Relaxed point defects in InScAgO4Au (P21/m)

Each is one defect in a periodic cell, named by the atoms that it adds and removes. Nearby atoms may have rearranged, and its site needn't be the most stable one. Unless it was free, the lattice is the bulk crystal's, which may come from another functional.

Sc in place of one O atom (Ag12Au12In12O47Sc13, charge +3), loosely relaxed in r2SCAN:
96
Lattice="-11.2567 0 0.0068 -5.6283 9.7817 0.0034 0.0075 0 -12.4334" pbc="T T T"
O -7.902 0.813 -11.478
O -5.187 2.401 -11.412
O -10.742 2.497 -11.37
O -7.926 4.049 -11.434
O -2.332 4.065 -11.385
O -10.784 5.724 -11.37
O -5.154 5.694 -11.369
O -13.552 7.375 -11.449
O -7.961 7.353 -11.383
O -5.123 8.915 -11.381
O -10.825 9.019 -11.422
O -2.493 0.814 -11.252
Ag -7.983 0.807 -9.369
In -3.469 0.791 -9.353
Au -5.327 2.595 -9.368
Ag -13.574 7.335 -9.353
Au -4.995 8.641 -9.358
Au -10.996 8.819 -9.376
Au -10.572 2.778 -9.344
Ag -7.928 4.082 -9.341
Ag -2.336 4.059 -9.308
Au -10.843 5.742 -9.332
Au -5.203 5.667 -9.334
Ag -7.952 7.342 -9.306
Ag -0.917 0.834 -8.929
O -2.543 0.81 -7.392
O -8.054 0.812 -7.282
O -10.857 2.501 -7.316
O -5.258 2.468 -7.342
O -8.016 4.072 -7.262
O -10.872 5.715 -7.308
O -5.244 5.685 -7.313
O -13.648 7.331 -7.271
O -10.893 8.938 -7.346
O -5.24 8.904 -7.328
O -2.393 4.05 -7.245
O -8.022 7.349 -7.244
Sc -9.893 0.811 -6.287
Sc -9.884 4.085 -6.264
Sc -4.279 4.08 -6.268
Sc -12.751 5.721 -6.262
Sc -7.123 5.683 -6.257
Sc -9.91 7.323 -6.275
Sc -4.255 7.319 -6.28
Sc -7.13 2.408 -6.218
Sc -1.504 2.491 -6.185
Sc -7.133 8.911 -6.185
Sc -12.76 8.995 -6.22
Sc -4.38 0.813 -6.104
O -0.565 0.808 -5.263
O -9.015 2.429 -5.306
O -3.378 2.427 -5.272
O -8.991 5.711 -5.302
O -3.363 5.697 -5.311
O -14.647 8.97 -5.31
O -9.009 8.974 -5.276
O -6.189 0.809 -5.241
O -11.786 4.077 -5.223
O -6.147 4.057 -5.234
O -11.778 7.344 -5.24
O -6.157 7.326 -5.229
Au -0.555 0.811 -3.186
Ag -9.018 2.419 -3.233
Ag -3.381 2.411 -3.165
Au -11.763 4.067 -3.189
Au -6.095 4.064 -3.211
Ag -8.955 5.722 -3.216
Ag -3.323 5.691 -3.226
Au -11.726 7.336 -3.217
Au -6.146 7.335 -3.196
Ag -14.675 8.977 -3.235
Ag -9.015 8.99 -3.171
Au -6.141 0.828 -2.305
O -6.066 4.101 -1.168
O -11.693 7.311 -1.174
O -6.11 7.339 -1.151
O -0.516 0.818 -1.086
O -8.973 2.446 -1.145
O -3.293 2.389 -1.056
O -11.735 4.072 -1.143
O -8.913 5.736 -1.116
O -3.285 5.678 -1.123
O -14.613 8.97 -1.147
O -8.926 9.023 -1.062
In -7.057 2.445 -0.168
In -12.684 8.979 -0.201
Sc -4.203 0.816 -0.134
In -9.829 4.104 -0.084
In -15.458 7.31 -0.084
In -9.833 0.818 -0.032
In -12.666 2.462 0.001
In -4.21 4.073 -0.045
In -12.67 5.706 -0.048
In -7.044 5.709 -0.05
In -9.841 7.343 -0.04
In -7.042 8.953 -0.015

Sc in place of one O atom (Ag12Au12In12O47Sc13, charge +5), loosely relaxed in r2SCAN:
96
Lattice="-11.2567 0 0.0068 -5.6283 9.7817 0.0034 0.0075 0 -12.4334" pbc="T T T"
In -9.838 0.774 -12.384
In -4.202 0.792 -12.415
In -7.024 2.429 -12.403
In -1.414 2.408 -12.424
In -9.82 4.041 -12.362
In -4.189 4.05 -12.409
In -12.673 5.665 -12.35
In -9.827 7.295 -12.4
O -2.325 0.764 -11.33
O -5.189 2.398 -11.272
O -7.941 4.045 -11.27
O -2.33 4.02 -11.309
O -10.801 5.691 -11.253
O -5.145 5.694 -11.32
O -7.947 7.319 -11.33
O -10.851 8.941 -11.339
O -5.154 8.922 -11.289
O -10.771 2.397 -11.246
O -13.6 7.421 -11.168
O -7.986 0.556 -11.111
Sc -13.712 8.76 -9.695
Ag -8.024 1.974 -9.36
Ag -2.351 0.694 -9.265
Ag -2.296 3.518 -9.255
Au -5.151 5.741 -9.298
Ag -7.958 7.446 -9.261
Au -10.883 8.979 -9.309
Au -5.24 9.037 -9.266
Au -10.789 2.399 -9.214
Au -5.242 2.464 -9.234
Ag -7.876 4.607 -9.189
Au -10.806 5.674 -9.225
Ag -13.568 6.106 -8.816
O -13.735 8.088 -7.751
O -5.166 5.793 -7.279
O -10.853 8.991 -7.285
O -2.375 0.833 -7.199
O -10.797 2.415 -7.195
O -5.237 2.542 -7.211
O -13.505 4.105 -7.159
O -10.838 5.669 -7.197
O -7.963 7.378 -7.186
O -5.275 9.124 -7.244
O -7.855 4.126 -7.106
Sc -15.484 7.479 -6.376
Sc -4.144 4.197 -6.259
Sc -9.82 7.337 -6.257
Sc -4.238 0.864 -6.245
Sc -1.482 2.431 -6.192
Sc -9.75 4.062 -6.246
Sc -7.027 5.818 -6.134
Sc -12.601 8.891 -6.102
Sc -7.137 8.994 -6.149
Sc -10.042 0.854 -5.987
Sc -6.901 2.696 -5.916
Sc -12.531 5.522 -5.916
O -14.469 5.905 -5.378
O -14.508 9.06 -5.357
O -6.184 0.831 -5.261
O -8.844 2.383 -5.299
O -3.349 2.505 -5.262
O -9.024 8.996 -5.251
O -8.932 5.736 -5.24
O -11.738 7.323 -5.195
O -6.005 7.44 -5.209
O -0.572 0.836 -5.099
O -11.615 3.948 -5.091
O -5.952 4.261 -5.098
Au -6.166 0.838 -3.188
Ag -3.337 2.452 -3.153
Ag -14.537 5.829 -3.191
Au -6.037 7.369 -3.164
Ag -14.584 8.991 -3.207
Ag -9.017 8.967 -3.152
Au -0.479 0.814 -3.072
Ag -8.894 2.372 -3.128
Au -11.66 4.017 -3.054
Au -6.023 4.138 -3.074
Ag -8.956 5.696 -3.137
Au -11.743 7.28 -3.136
O -6.113 0.833 -1.124
O -0.451 0.784 -1.051
O -6.081 4.053 -1.052
O -11.732 7.247 -1.088
O -6.094 7.313 -1.116
O -14.561 8.945 -1.062
O -8.965 8.932 -1.053
O -8.89 2.374 -0.972
O -3.307 2.415 -1.044
O -11.7 4.042 -1.023
O -14.507 5.703 -1.025
O -8.936 5.658 -1.029
In -12.649 8.932 -0.19
In -7.052 5.684 0
In -4.223 7.302 -0.024
In -7.067 8.929 -0.028

Sc in place of one O atom (Ag12Au12In12O47Sc13, charge +2, atomic moments summing to 0.9 μB), loosely relaxed in r2SCAN:
96
Lattice="-11.2567 0 0.0068 -5.6283 9.7817 0.0034 0.0075 0 -12.4334" pbc="T T T"
O -7.914 0.813 -11.482
O -2.455 0.814 -11.386
O -5.203 2.393 -11.439
O -10.76 2.496 -11.372
O -7.938 4.046 -11.439
O -2.345 4.06 -11.394
O -10.795 5.717 -11.367
O -5.165 5.695 -11.37
O -13.562 7.37 -11.445
O -7.972 7.353 -11.39
O -5.135 8.913 -11.378
O -10.832 9.024 -11.441
Ag -7.97 0.808 -9.369
In -3.45 0.831 -9.372
Au -5.386 2.611 -9.369
Au -11.004 8.819 -9.375
Au -10.597 2.747 -9.341
Ag -2.342 4.033 -9.305
Ag -7.953 4.081 -9.341
Au -10.831 5.733 -9.328
Au -5.203 5.676 -9.33
Ag -13.568 7.328 -9.344
Ag -7.947 7.367 -9.302
Au -4.975 8.651 -9.349
Ag -0.936 0.814 -8.908
O -8.035 0.813 -7.278
O -2.464 0.811 -7.252
O -10.843 2.497 -7.31
O -5.261 2.472 -7.325
O -8.012 4.077 -7.257
O -10.866 5.709 -7.305
O -5.238 5.695 -7.309
O -13.641 7.327 -7.258
O -10.89 8.936 -7.331
O -5.221 8.909 -7.316
O -2.384 4.043 -7.234
O -8.012 7.36 -7.232
Sc -9.874 0.812 -6.288
Sc -9.876 4.081 -6.26
Sc -4.274 4.081 -6.277
Sc -12.746 5.712 -6.256
Sc -7.119 5.693 -6.256
Sc -9.904 7.324 -6.283
Sc -4.247 7.324 -6.269
Sc -7.115 2.41 -6.209
Sc -1.502 2.471 -6.172
Sc -7.131 8.934 -6.169
Sc -12.743 8.995 -6.213
Sc -4.354 0.812 -6.111
O -9.002 2.431 -5.301
O -3.384 2.445 -5.264
O -8.986 5.711 -5.299
O -3.357 5.697 -5.306
O -14.63 8.972 -5.303
O -9.016 8.957 -5.264
O -6.175 0.81 -5.233
O -0.518 0.811 -5.244
O -11.77 4.081 -5.218
O -6.143 4.07 -5.235
O -11.771 7.335 -5.236
O -6.144 7.323 -5.223
Au -0.504 0.815 -3.187
Ag -9.018 2.418 -3.231
Ag -3.403 2.431 -3.178
Au -11.75 4.077 -3.188
Au -6.1 4.08 -3.214
Ag -8.955 5.72 -3.215
Ag -3.326 5.689 -3.223
Au -11.729 7.33 -3.215
Au -6.127 7.333 -3.194
Ag -14.655 8.985 -3.231
Ag -9.037 8.978 -3.179
Au -6.174 0.823 -2.337
O -6.085 4.116 -1.173
O -11.709 7.293 -1.174
O -0.498 0.815 -1.111
O -8.99 2.443 -1.147
O -3.323 2.41 -1.09
O -11.744 4.07 -1.143
O -8.928 5.729 -1.116
O -3.3 5.681 -1.123
O -6.119 7.339 -1.149
O -14.625 8.967 -1.146
O -8.955 8.998 -1.092
In -7.068 2.444 -0.192
In -12.695 8.971 -0.207
Sc -4.185 0.815 -0.136
In -9.837 4.097 -0.08
In -4.225 4.072 -0.05
In -4.21 7.314 -0.085
In -9.845 0.814 -0.026
In -1.426 2.451 -0.037
In -12.686 5.7 -0.046
In -7.06 5.712 -0.048
In -9.853 7.339 -0.043
In -7.057 8.96 -0.038

Sc in place of one Ag atom (Ag11Au12In12O48Sc13, charge +2), loosely relaxed in r2SCAN:
96
Lattice="-11.2567 0 0.0068 -5.6283 9.7817 0.0034 0.0075 0 -12.4334" pbc="T T T"
In -9.84 0.806 -12.391
In -4.201 0.806 -12.423
In -9.833 4.065 -12.418
In -4.197 4.077 -12.429
In -15.462 7.33 -12.412
In -9.828 7.316 -12.425
O -2.324 0.807 -11.358
O -7.955 7.333 -11.352
O -10.782 2.434 -11.311
O -5.186 2.434 -11.312
O -7.945 4.044 -11.345
O -13.579 4.063 -11.35
O -10.792 5.7 -11.316
O -5.164 5.693 -11.321
O -13.574 7.344 -11.347
O -10.822 8.964 -11.307
O -5.164 8.961 -11.318
O -7.928 0.808 -11.189
Ag -2.268 0.815 -9.269
Au -10.768 2.439 -9.276
Au -5.224 2.461 -9.282
Ag -13.544 4.07 -9.262
Ag -7.971 4.078 -9.263
Au -10.803 5.703 -9.277
Au -5.173 5.698 -9.281
Ag -13.58 7.313 -9.261
Ag -7.924 7.341 -9.267
Au -10.874 8.944 -9.28
Au -5.167 8.971 -9.28
Sc -7.473 0.88 -9.249
O -7.933 0.823 -7.361
O -10.804 2.45 -7.257
O -5.204 2.451 -7.269
O -10.803 5.708 -7.253
O -5.175 5.713 -7.257
O -10.836 8.975 -7.27
O -5.184 8.972 -7.259
O -2.325 0.821 -7.191
O -13.577 4.078 -7.185
O -7.939 4.063 -7.193
O -7.951 7.344 -7.193
O -13.568 7.351 -7.187
Sc -9.855 0.819 -6.248
Sc -4.193 0.821 -6.229
Sc -1.428 2.45 -6.186
Sc -9.831 4.078 -6.234
Sc -4.19 4.097 -6.23
Sc -12.678 5.703 -6.189
Sc -7.049 5.722 -6.198
Sc -15.459 7.345 -6.234
Sc -9.82 7.326 -6.23
Sc -7.056 8.972 -6.183
Sc -7.043 2.485 -6.115
Sc -12.674 8.94 -6.129
O -8.924 2.419 -5.265
O -3.318 2.449 -5.257
O -8.928 5.704 -5.255
O -3.3 5.717 -5.255
O -14.553 9 -5.265
O -8.949 8.972 -5.256
O -11.69 0.819 -5.183
O -6.095 0.818 -5.189
O -11.697 4.077 -5.178
O -6.072 4.086 -5.177
O -11.7 7.341 -5.178
O -6.072 7.341 -5.183
Ag -8.962 2.405 -3.157
Ag -3.325 2.444 -3.162
Ag -8.938 5.693 -3.16
Ag -3.311 5.711 -3.162
Ag -14.588 8.998 -3.154
Ag -8.96 8.962 -3.159
Au -11.698 0.81 -3.145
Au -6.104 0.811 -3.147
Au -11.7 4.068 -3.144
Au -6.075 4.078 -3.144
Au -11.704 7.33 -3.144
Au -6.076 7.331 -3.149
O -11.715 0.809 -1.096
O -6.109 0.805 -1.087
O -3.318 2.436 -1.057
O -11.713 4.062 -1.096
O -6.084 4.076 -1.099
O -8.923 5.682 -1.054
O -3.296 5.71 -1.059
O -11.711 7.32 -1.1
O -6.087 7.331 -1.1
O -8.95 8.955 -1.053
O -8.926 2.405 -1.036
O -14.555 8.987 -1.031
In -7.048 2.449 -0.051
In -1.424 2.437 -0.02
In -12.676 5.693 -0.005
In -7.049 5.702 -0.002
In -12.679 8.943 -0.04
In -7.055 8.959 -0.021

Sc in place of one Au atom (Ag12Au11In12O48Sc13, charge +2), loosely relaxed in r2SCAN:
96
Lattice="-11.2567 0 0.0068 -5.6283 9.7817 0.0034 0.0075 0 -12.4334" pbc="T T T"
In -9.832 0.796 -12.409
In -4.201 0.796 -12.37
In -7.056 2.431 -12.419
In -9.834 4.063 -12.414
In -4.202 4.068 -12.411
In -7.055 5.697 -12.427
In -9.838 7.322 -12.413
In -4.205 7.321 -12.406
O -7.927 0.79 -11.388
O -2.317 0.8 -11.371
O -7.952 4.064 -11.368
O -2.328 4.051 -11.374
O -13.574 7.332 -11.368
O -7.963 7.341 -11.373
O -10.783 2.429 -11.323
O -5.172 2.425 -11.34
O -10.798 5.694 -11.326
O -5.178 5.683 -11.328
O -10.815 8.965 -11.338
O -5.17 8.951 -11.327
Ag -7.916 0.784 -9.267
Ag -2.281 0.806 -9.27
Au -10.799 2.438 -9.275
Au -5.185 2.434 -9.283
Ag -13.57 4.065 -9.261
Ag -7.947 4.075 -9.266
Au -10.811 5.704 -9.277
Au -5.189 5.69 -9.278
Ag -13.554 7.348 -9.262
Ag -7.945 7.347 -9.266
Au -10.83 8.97 -9.278
Au -5.184 8.958 -9.279
O -7.929 0.806 -7.156
O -2.32 0.814 -7.18
O -10.809 2.446 -7.241
O -5.186 2.441 -7.243
O -13.587 4.062 -7.164
O -7.951 4.076 -7.174
O -10.813 5.71 -7.243
O -5.191 5.692 -7.243
O -13.573 7.349 -7.163
O -7.959 7.35 -7.168
O -10.829 8.979 -7.234
O -5.189 8.965 -7.245
Sc -4.185 0.808 -6.321
Sc -9.832 0.81 -6.239
Sc -1.414 2.445 -6.2
Sc -7.076 2.457 -6.241
Sc -9.838 4.079 -6.231
Sc -4.201 4.083 -6.244
Sc -12.687 5.703 -6.195
Sc -7.067 5.72 -6.202
Sc -15.462 7.333 -6.243
Sc -9.839 7.332 -6.237
Sc -12.695 8.953 -6.162
Sc -7.047 8.964 -6.179
O -11.702 0.815 -5.168
O -8.928 2.444 -5.23
O -3.327 2.42 -5.208
O -11.707 4.074 -5.165
O -8.94 5.709 -5.236
O -3.313 5.701 -5.244
O -11.702 7.34 -5.161
O -6.084 7.324 -5.166
O -14.574 8.962 -5.23
O -8.953 8.991 -5.218
O -6.082 4.052 -5.149
O -6.06 0.842 -5.004
Sc -5.615 1.264 -3.166
Ag -8.987 2.446 -3.16
Ag -3.059 2.477 -3.157
Ag -14.548 5.731 -3.155
Ag -8.964 5.704 -3.159
Ag -14.665 8.924 -3.157
Ag -8.918 8.978 -3.159
Au -11.701 0.801 -3.143
Au -6.089 4.021 -3.143
Au -11.704 4.081 -3.141
Au -6.1 7.292 -3.145
Au -11.692 7.371 -3.144
O -6.068 0.829 -1.267
O -0.463 0.804 -1.11
O -8.926 2.425 -1.079
O -3.325 2.415 -1.095
O -6.092 4.038 -1.12
O -11.723 4.061 -1.102
O -8.935 5.692 -1.072
O -3.31 5.688 -1.07
O -11.712 7.333 -1.112
O -6.097 7.308 -1.108
O -14.571 8.952 -1.074
O -8.953 8.974 -1.09
In -1.417 2.43 0
In -12.684 5.696 0.002
In -12.684 8.954 -0.044
In -7.049 8.954 -0.018

Au in place of one O atom (Ag12Au13In12O47Sc12, charge +1), loosely relaxed in r2SCAN:
96
Lattice="-11.2567 0 0.0068 -5.6283 9.7817 0.0034 0.0075 0 -12.4334" pbc="T T T"
In -9.896 0.878 -12.388
In -4.258 4.143 -12.42
In -9.919 4.161 -12.379
In -12.74 5.761 -12.415
In -7.104 5.798 -12.402
In -9.887 7.4 -12.423
In -4.258 7.389 -12.385
In -7.089 9.034 -12.407
In -7.157 2.604 -12.159
O -2.406 0.883 -11.388
O -2.386 4.129 -11.363
O -13.617 7.422 -11.373
O -10.87 9.06 -11.397
O -8.005 0.837 -11.339
O -10.857 2.506 -11.29
O -5.189 2.487 -11.32
O -8.066 4.231 -11.255
O -10.863 5.792 -11.306
O -5.217 5.759 -11.29
O -8.018 7.418 -11.346
O -5.22 9.024 -11.302
Ag -2.315 0.84 -9.298
Au -5.155 2.468 -9.276
Ag -2.342 4.069 -9.262
Au -10.817 5.715 -9.262
Ag -7.933 7.34 -9.253
Ag -13.561 7.361 -9.277
Au -10.821 8.981 -9.336
Au -5.179 8.975 -9.257
Ag -7.996 0.755 -9.249
Au -10.811 2.459 -9.24
Ag -8.007 4.173 -9.167
Au -5.186 5.705 -9.241
O -5.145 2.456 -7.258
O -10.754 8.886 -7.302
O -7.951 0.791 -7.178
O -2.25 0.776 -7.221
O -10.756 2.412 -7.208
O -13.556 4.022 -7.166
O -10.757 5.641 -7.236
O -5.153 5.654 -7.209
O -13.552 7.283 -7.196
O -7.893 7.268 -7.169
O -16.381 8.93 -7.223
O -7.921 4.042 -7.107
Sc -4.159 0.786 -6.372
Sc -9.782 7.276 -6.254
Sc -12.652 8.93 -6.256
Sc -9.79 0.775 -6.187
Sc -7.02 2.405 -6.171
Sc -1.389 2.401 -6.191
Sc -9.796 4.029 -6.169
Sc -4.163 4.031 -6.189
Sc -12.649 5.651 -6.219
Sc -15.412 7.289 -6.224
Sc -7.002 8.92 -6.228
Sc -7.012 5.66 -6.137
O -6.034 0.781 -5.334
O -3.277 2.363 -5.262
O -8.865 8.919 -5.274
O -11.678 0.77 -5.155
O -8.89 2.395 -5.168
O -11.684 4.035 -5.151
O -8.904 5.68 -5.201
O -3.257 5.668 -5.232
O -11.676 7.259 -5.193
O -14.497 8.916 -5.229
O -6.04 4.013 -5.103
O -6.02 7.298 -5.149
Au -10.792 9.668 -3.645
Ag -3.346 2.359 -3.186
Ag -3.301 5.728 -3.153
Au -11.739 7.167 -3.161
Ag -14.605 8.976 -3.154
Au -11.692 0.848 -3.131
Ag -8.931 2.454 -3.084
Au -6.112 4.039 -3.073
Au -11.723 4.083 -3.127
Ag -8.939 5.698 -3.128
Au -6.009 7.291 -3.126
Ag -8.383 8.805 -3.146
Au -6.435 1.233 -1.905
O -0.507 0.878 -1.095
O -3.354 2.519 -1.094
O -11.779 4.135 -1.086
O -3.366 5.771 -1.06
O -11.773 7.343 -1.125
O -6.131 7.391 -1.086
O -14.662 9.026 -1.061
O -8.951 9.006 -1.088
O -8.987 2.534 -0.984
O -6.175 4.151 -1.027
O -8.982 5.761 -1.042
In -4.259 0.878 -0.058
In -12.752 9.016 -0.074
In -1.477 2.505 -0.004

Au in place of one O atom (Ag12Au13In12O47Sc12, charge +3), relaxed in r2SCAN:
96
Lattice="-11.2567 0 0.0068 -5.6283 9.7817 0.0034 0.0075 0 -12.4334" pbc="T T T"
In -9.81 0.813 -12.41
In -4.202 0.81 -12.401
In -9.815 4.075 -12.413
In -4.191 4.068 -12.387
In -7.039 5.707 -12.408
In -15.445 7.329 -12.39
In -9.823 7.339 -12.379
In -12.677 8.963 -12.4
O -7.938 0.845 -11.346
O -2.311 0.814 -11.318
O -10.779 2.445 -11.289
O -5.181 2.435 -11.305
O -7.948 4.05 -11.307
O -13.561 4.061 -11.326
O -10.781 5.7 -11.292
O -5.158 5.703 -11.292
O -13.57 7.302 -11.307
O -7.938 7.359 -11.31
O -16.399 8.972 -11.269
O -10.809 8.977 -11.265
Ag -8.043 2.28 -9.547
Ag -2.312 0.832 -9.252
Au -10.834 2.428 -9.257
Au -5.213 2.446 -9.267
Ag -13.531 3.975 -9.252
Au -10.791 5.677 -9.262
Au -5.146 5.72 -9.263
Ag -7.934 4.888 -9.209
Ag -13.523 6.884 -9.227
Ag -7.911 7.633 -9.244
Au -16.397 8.991 -9.232
Au -10.913 8.977 -9.233
Au -13.666 9.534 -8.912
O -2.345 0.793 -7.186
O -10.828 2.387 -7.237
O -5.225 2.45 -7.237
O -13.557 4.042 -7.172
O -7.883 4.074 -7.152
O -10.784 5.655 -7.236
O -5.154 5.723 -7.238
O -7.944 7.342 -7.174
O -10.853 8.917 -7.215
O -5.21 8.963 -7.218
O -13.522 7.241 -7.126
Sc -9.793 4.032 -6.261
Sc -4.163 4.09 -6.251
Sc -4.223 0.798 -6.236
Sc -1.465 2.428 -6.167
Sc -7.028 5.739 -6.157
Sc -15.437 7.315 -6.214
Sc -9.8 7.273 -6.218
Sc -10.01 0.783 -6.105
Sc -12.647 5.615 -6.124
Sc -7.102 8.94 -6.145
Sc -6.935 2.604 -6.011
Sc -12.584 8.773 -6.018
O -8.864 2.32 -5.363
O -3.343 2.425 -5.251
O -14.504 9.025 -5.325
O -6.165 0.792 -5.248
O -11.653 3.996 -5.161
O -8.913 5.666 -5.239
O -3.287 5.684 -5.228
O -6.05 7.355 -5.154
O -8.98 8.95 -5.236
O -0.504 0.793 -5.132
O -6.012 4.146 -5.127
O -11.653 7.236 -5.111
Au -6.133 0.787 -3.181
Ag -8.941 2.378 -3.217
Ag -14.537 8.99 -3.169
Au -11.705 0.797 -3.09
Ag -3.347 2.43 -3.149
Au -11.671 4.034 -3.124
Au -6.048 4.11 -3.099
Ag -8.942 5.69 -3.139
Ag -3.32 5.688 -3.137
Au -11.687 7.303 -3.078
Au -6.06 7.347 -3.115
Ag -8.978 8.961 -3.135
O -11.703 0.809 -1.061
O -6.079 0.787 -1.13
O -8.938 2.45 -1.093
O -11.703 4.067 -1.082
O -6.075 4.092 -1.073
O -11.708 7.34 -1.051
O -6.079 7.336 -1.069
O -3.302 2.435 -1.044
O -8.915 5.717 -1.033
O -3.3 5.691 -1.042
O -14.547 8.953 -1.044
O -8.932 8.965 -1.03
In -7.039 2.44 -0.094
In -1.415 2.441 -0.004
In -12.671 5.695 -0.002
In -7.039 8.967 0.005

Au in place of one O atom (Ag12Au13In12O47Sc12, charge +2, atomic moments summing to 0.8 μB), loosely relaxed in r2SCAN:
96
Lattice="-11.2567 0 0.0068 -5.6283 9.7817 0.0034 0.0075 0 -12.4334" pbc="T T T"
In -9.812 0.814 -12.419
In -4.203 0.809 -12.405
In -4.198 4.07 -12.395
In -12.67 5.704 -12.423
In -7.041 5.707 -12.415
In -15.453 7.333 -12.383
In -9.829 7.344 -12.368
In -12.678 8.975 -12.375
In -7.032 8.969 -12.419
O -7.943 0.86 -11.376
O -2.315 0.822 -11.332
O -10.788 2.447 -11.311
O -5.181 2.439 -11.328
O -7.953 4.047 -11.33
O -13.569 4.065 -11.335
O -10.786 5.696 -11.291
O -5.164 5.699 -11.294
O -13.578 7.314 -11.304
O -7.942 7.351 -11.312
O -16.407 8.974 -11.282
O -10.799 8.98 -11.264
Ag -8.025 2.311 -9.566
Ag -2.312 0.85 -9.251
Au -10.851 2.431 -9.276
Au -5.177 2.438 -9.29
Ag -13.543 4.034 -9.253
Au -10.809 5.683 -9.257
Au -5.149 5.708 -9.261
Ag -7.967 4.929 -9.236
Ag -13.518 7.085 -9.216
Ag -7.92 7.659 -9.232
Au -10.863 8.962 -9.222
Au -5.169 8.965 -9.247
Au -13.69 9.754 -8.496
O -10.842 2.397 -7.252
O -5.176 2.435 -7.26
O -2.328 0.776 -7.171
O -13.555 4.034 -7.166
O -7.9 4.085 -7.183
O -10.786 5.653 -7.23
O -5.153 5.699 -7.234
O -7.942 7.329 -7.153
O -10.816 8.891 -7.191
O -5.24 8.908 -7.215
O -13.524 7.235 -7.114
Sc -9.796 4.02 -6.263
Sc -9.962 0.758 -6.203
Sc -4.207 0.779 -6.241
Sc -1.447 2.411 -6.166
Sc -4.16 4.067 -6.242
Sc -7.033 5.713 -6.163
Sc -15.442 7.299 -6.207
Sc -9.797 7.27 -6.201
Sc -6.954 2.558 -6.127
Sc -12.649 5.611 -6.127
Sc -7.084 8.926 -6.121
Sc -12.59 8.789 -6.008
O -8.86 2.305 -5.387
O -6.153 0.799 -5.253
O -14.52 8.999 -5.298
O -0.452 0.784 -5.153
O -3.328 2.41 -5.244
O -11.65 3.993 -5.159
O -6.039 4.079 -5.158
O -8.912 5.642 -5.231
O -3.289 5.666 -5.22
O -8.966 8.942 -5.211
O -11.656 7.228 -5.1
O -6.048 7.317 -5.141
Au -6.125 0.79 -3.19
Ag -8.928 2.372 -3.241
Ag -3.338 2.428 -3.152
Ag -14.545 8.982 -3.159
Au -11.689 0.799 -3.11
Au -11.677 4.04 -3.127
Au -6.063 4.083 -3.125
Ag -8.939 5.685 -3.137
Ag -3.322 5.686 -3.132
Au -11.692 7.304 -3.069
Au -6.063 7.33 -3.109
Ag -8.961 8.953 -3.122
O -11.707 0.808 -1.077
O -6.072 0.781 -1.141
O -3.305 2.439 -1.053
O -8.949 2.457 -1.118
O -11.716 4.077 -1.086
O -6.08 4.092 -1.092
O -6.085 7.334 -1.068
O -8.924 5.723 -1.033
O -3.304 5.698 -1.039
O -11.714 7.347 -1.041
O -14.547 8.946 -1.043
O -8.928 8.962 -1.027
In -7.045 2.434 -0.112
In -1.419 2.443 -0.012
In -9.832 4.074 0.007

Au in place of one Sc atom (Ag12Au13In12O48Sc11, charge -2), loosely relaxed in r2SCAN:
96
Lattice="-11.2567 0 0.0068 -5.6283 9.7817 0.0034 0.0075 0 -12.4334" pbc="T T T"
In -9.828 0.812 -12.388
In -4.199 0.81 -12.422
In -7.034 2.439 -12.404
In -9.83 4.076 -12.411
In -4.202 4.074 -12.427
In -12.661 8.967 -12.409
O -2.318 0.811 -11.39
O -10.802 2.447 -11.362
O -13.576 4.075 -11.379
O -7.945 4.085 -11.365
O -13.578 7.326 -11.369
O -7.946 7.334 -11.386
O -5.169 8.96 -11.381
O -7.946 0.809 -11.324
O -5.151 2.441 -11.322
O -10.79 5.71 -11.333
O -5.161 5.7 -11.342
O -10.779 8.962 -11.322
Au -5.242 8.815 -9.356
Ag -2.28 0.825 -9.294
Au -5.166 2.437 -9.27
Au -10.863 2.583 -9.333
Ag -13.574 4.086 -9.27
Ag -7.933 4.088 -9.271
Au -10.8 5.74 -9.275
Au -5.169 5.664 -9.287
Ag -13.557 7.327 -9.275
Ag -7.954 7.322 -9.278
Au -10.797 8.972 -9.27
Ag -7.965 0.817 -9.22
O -10.95 2.787 -7.368
O -5.348 8.593 -7.399
O -5.168 2.437 -7.25
O -5.178 5.64 -7.266
O -10.809 5.76 -7.252
O -10.801 8.981 -7.252
O -7.828 0.825 -7.163
O -2.313 0.818 -7.226
O -13.589 4.096 -7.192
O -7.933 4.089 -7.209
O -13.557 7.324 -7.212
O -7.973 7.312 -7.204
Sc -4.186 0.815 -6.241
Sc -12.648 2.451 -6.235
Sc -7.071 2.452 -6.155
Sc -9.81 4.082 -6.215
Sc -4.192 4.065 -6.246
Sc -12.676 5.708 -6.195
Sc -7.049 5.706 -6.205
Sc -15.446 7.331 -6.238
Sc -9.82 7.349 -6.246
Sc -12.702 8.966 -6.16
Sc -7.016 8.961 -6.25
Au -9.88 0.839 -6.042
O -3.294 2.439 -5.264
O -3.29 5.66 -5.259
O -8.918 5.766 -5.25
O -8.925 8.971 -5.267
O -11.709 4.084 -5.16
O -6.025 4.106 -5.169
O -11.668 7.317 -5.169
O -6.08 7.326 -5.175
O -6.044 0.814 -5.146
O -0.688 0.808 -5.11
O -14.369 8.588 -5.08
O -8.699 2.872 -5.045
Ag -3.307 2.443 -3.182
Ag -8.935 5.711 -3.173
Ag -3.31 5.704 -3.181
Au -6.088 7.317 -3.16
Ag -8.935 8.963 -3.186
Au -6.052 0.813 -3.127
Au -0.537 0.813 -3.12
Ag -8.883 2.526 -3.073
Au -11.716 4.091 -3.144
Au -6.05 4.079 -3.148
Au -11.685 7.334 -3.148
Ag -14.52 8.879 -3.09
O -11.704 0.814 -1.083
O -6.089 0.814 -1.075
O -3.307 2.443 -1.071
O -11.712 4.083 -1.098
O -6.087 4.058 -1.093
O -8.93 5.696 -1.064
O -3.299 5.704 -1.073
O -11.713 7.344 -1.093
O -6.087 7.324 -1.113
O -8.936 8.963 -1.075
O -8.92 2.426 -1.009
O -14.545 8.979 -1.021
In -1.421 2.445 -0.034
In -12.672 5.707 -0.017
In -7.043 5.701 -0.023
In -15.466 7.328 0.005
In -9.837 7.333 0.007
In -7.051 8.962 -0.038
